Relaxed structures: P63/mmc Ti(10-11) on Pnnm InS(101)

4 cells of Ti(10-11) on 1 of InS(101), with [1-210] along [10-1]; the film is strained by +2.1% and +1.2% in the plane and −1.9% along its normal. The learned potential PET-MAD placed the film on the substrate, for up to three pairs of terminations. DFT then relaxed up to 6 Å on each side of the interface, with the rest of the substrate held and the rest of the film rigid, and the same atoms of each slab alone.

The interface (In32S32Ti48), relaxed in r2SCAN+rVV10:
112
Lattice="5.9813 0 0 0 10.6999 0 0 0 48" pbc="T T F"
S 3.587 1.556 6.941
S 0.596 3.794 6.899
S 0.738 7.026 7.01
S 3.728 9.033 7.013
In 3.274 6.56 7.148
In 0.283 9.495 7.142
In 1.133 1.46 7.31
In 4.133 3.897 7.307
In 0.435 6.563 9.539
In 3.429 9.486 9.546
S 0.762 1.569 9.906
S 3.756 3.79 9.907
S 3.869 7.008 9.914
S 0.878 9.044 9.912
In 4.206 1.359 10.197
In 1.222 3.999 10.209
In 3.679 6.625 12.472
In 0.689 9.425 12.472
S 4.036 1.636 12.786
S 1.046 3.714 12.786
S 1.173 6.986 12.898
S 4.163 9.064 12.898
In 1.529 1.275 13.213
In 4.52 4.075 13.213
In 1.065 6.625 15.439
In 4.056 9.425 15.439
S 1.422 1.636 15.753
S 4.413 3.714 15.753
S 4.54 6.986 15.865
S 1.549 9.064 15.865
In 4.896 1.275 16.18
In 1.906 4.075 16.18
In 4.432 6.625 18.406
In 1.442 9.425 18.406
S 4.789 1.636 18.72
S 1.798 3.714 18.72
S 1.925 6.986 18.832
S 4.916 9.064 18.832
In 2.282 1.275 19.146
In 5.273 4.075 19.146
In 1.818 6.625 21.373
In 4.809 9.425 21.373
S 2.175 1.636 21.687
S 5.165 3.714 21.687
S 5.292 6.986 21.799
S 2.301 9.064 21.799
In 5.649 1.275 22.113
In 2.658 4.075 22.113
In 5.396 6.58 24.295
In 2.35 9.467 24.287
S 5.551 1.637 24.705
S 2.546 3.692 24.699
S 2.893 7.018 24.798
S 5.88 8.989 24.992
In 3.079 1.275 25.237
In 0.053 4.048 25.268
In 2.893 6.696 27.262
In 0.528 8.896 27.406
In 2.268 0.703 27.917
In 4.984 4.492 27.918
S 2.241 3.703 28.215
S 3.889 9.162 28.181
S 5.333 1.154 29.358
Ti 2.058 8.123 29.591
S 0.667 6.249 29.742
Ti 4.979 7.832 29.833
Ti 3.657 2.668 29.909
Ti 0.856 2.833 29.954
Ti 2.826 5.396 29.955
Ti 0.884 10.39 30.368
Ti 3.752 10.387 30.364
Ti 5.231 4.807 30.81
Ti 5.258 1.547 31.955
Ti 2.28 1.38 32.116
Ti 0.877 6.835 32.105
Ti 3.803 6.845 32.114
Ti 2.348 9.202 32.423
Ti 5.348 9.241 32.42
Ti 0.935 3.846 32.549
Ti 3.558 3.874 32.48
Ti 0.808 0.23 34.236
Ti 3.81 0.215 34.228
Ti 5.29 5.561 34.19
Ti 2.284 5.603 34.322
Ti 2.292 2.653 34.675
Ti 5.283 2.653 34.675
Ti 0.797 8.003 34.675
Ti 3.787 8.003 34.675
Ti 0.797 4.325 36.448
Ti 3.788 4.325 36.448
Ti 2.292 9.675 36.448
Ti 5.283 9.675 36.448
Ti 0.794 1.422 36.86
Ti 3.785 1.422 36.86
Ti 2.289 6.772 36.86
Ti 5.28 6.772 36.86
Ti 2.287 3.091 38.615
Ti 5.277 3.091 38.615
Ti 0.791 8.441 38.615
Ti 3.782 8.441 38.615
Ti 2.293 0.149 39.076
Ti 5.284 0.149 39.076
Ti 0.797 5.499 39.076
Ti 3.788 5.499 39.076
Ti 0.785 1.929 40.649
Ti 3.775 1.929 40.649
Ti 2.28 7.279 40.649
Ti 5.271 7.279 40.649
Ti 2.283 4.369 41.073
Ti 5.274 4.369 41.073
Ti 0.788 9.719 41.073
Ti 3.779 9.719 41.073

The strained slab of P63/mmc Ti(10-11) alone (Ti48), relaxed in r2SCAN+rVV10:
48
Lattice="5.9813 0 0 0 10.6999 0 0 0 25.6" pbc="T T F"
Ti 0.635 2.666 7.217
Ti 3.628 2.666 7.216
Ti 2.128 8.016 7.218
Ti 5.118 8.016 7.216
Ti 2.107 5.031 7.656
Ti 5.098 5.032 7.654
Ti 0.608 10.382 7.655
Ti 3.602 10.382 7.655
Ti 2.126 1.477 9.295
Ti 5.117 1.474 9.296
Ti 0.628 6.826 9.296
Ti 3.618 6.825 9.296
Ti 0.603 3.882 9.728
Ti 3.595 3.881 9.728
Ti 2.098 9.232 9.728
Ti 5.088 9.23 9.728
Ti 0.609 0.177 11.503
Ti 3.601 0.177 11.504
Ti 2.105 5.527 11.503
Ti 5.095 5.527 11.504
Ti 2.097 2.619 11.911
Ti 5.088 2.619 11.911
Ti 0.602 7.97 11.911
Ti 3.593 7.97 11.911
Ti 0.603 4.291 13.684
Ti 3.593 4.291 13.684
Ti 2.098 9.641 13.684
Ti 5.089 9.641 13.684
Ti 0.6 1.389 14.096
Ti 3.59 1.389 14.096
Ti 2.095 6.739 14.096
Ti 5.085 6.739 14.096
Ti 2.092 3.057 15.851
Ti 5.083 3.057 15.851
Ti 0.597 8.407 15.851
Ti 3.587 8.407 15.851
Ti 2.098 0.115 16.312
Ti 5.089 0.115 16.312
Ti 0.603 5.465 16.312
Ti 3.594 5.465 16.312
Ti 0.59 1.895 17.885
Ti 3.581 1.895 17.885
Ti 2.085 7.245 17.885
Ti 5.076 7.245 17.885
Ti 2.089 4.336 18.309
Ti 5.08 4.336 18.309
Ti 0.594 9.686 18.309
Ti 3.584 9.686 18.309
